Relaxed surfaces of Hg3CaBr2As6O18 (P1)

Miller indices refer to the conventional cell with roughly a = 4.8 Å, b = 4.9 Å, c = 21.1 Å, alpha = 92.6°, beta = 90.0°, gamma = 119.8°. A slab's termination, or an adsorbate's site, needn't be the most stable one. Unless it was free, the lattice is the bulk crystal's, which may come from another functional.

A (001) slab (6 As, 2 Br, 1 Ca, 3 Hg and 18 O atoms), relaxed in r2SCAN+rVV10 with the first 20 atoms held:
30
Lattice="4.8308 0 0 -2.4147 4.2118 0 0 0 33.6157" pbc="T T F"
As 2.366 0.336 11.781
As -0.049 1.696 11.78
O 0.861 0.495 12.825
O 3.277 1.537 12.825
O 0.534 3.122 12.774
Ca 2.347 3.122 14.302
O 3.862 0.5 15.798
O 1.447 1.532 15.798
O -0.652 3.122 15.793
As 2.357 0.31 16.825
As -0.059 1.722 16.825
O 0.855 0.506 17.85
O 3.271 1.527 17.85
O 0.528 3.122 17.849
Hg 2.391 3.123 19.332
O 3.908 0.503 20.798
O 1.493 1.534 20.798
O -0.585 3.124 20.849
As 2.405 0.336 21.84
As -0.01 1.701 21.839
Br 1.089 3.126 7.446
Hg 2.734 3.124 9.205
O -0.649 3.122 10.743
O 3.858 0.516 10.757
O 1.442 1.515 10.757
O 0.913 0.519 22.861
O 3.328 1.518 22.861
O 0.591 3.124 22.879
Hg 2.044 3.122 24.414
Br -1.133 3.119 26.165
